Relaxed crystal structures

FeGe (Pnma), relaxed in r2SCAN:
{"group": "Pnma", "cell": {"a": 5.662, "b": 3.266, "c": 5.972}, "sites": [["Fe", "4c", 0.0058, 0.25, 0.1707], ["Ge", "4c", 0.1768, 0.25, 0.5775]]}

VGe (Pnma), relaxed in r2SCAN:
{"group": "Pnma", "cell": {"a": 6.105, "b": 3.98, "c": 4.894}, "sites": [["V", "4c", 0.1826, 0.25, 0.1508], ["Ge", "4c", 0.0467, 0.25, 0.6674]]}

VGe (Pnma), no spin, relaxed in r2SCAN:
{"group": "Pnma", "cell": {"a": 6.104, "b": 3.884, "c": 4.841}, "sites": [["V", "4c", 0.1804, 0.25, 0.1478], ["Ge", "4c", 0.0515, 0.25, 0.6645]]}
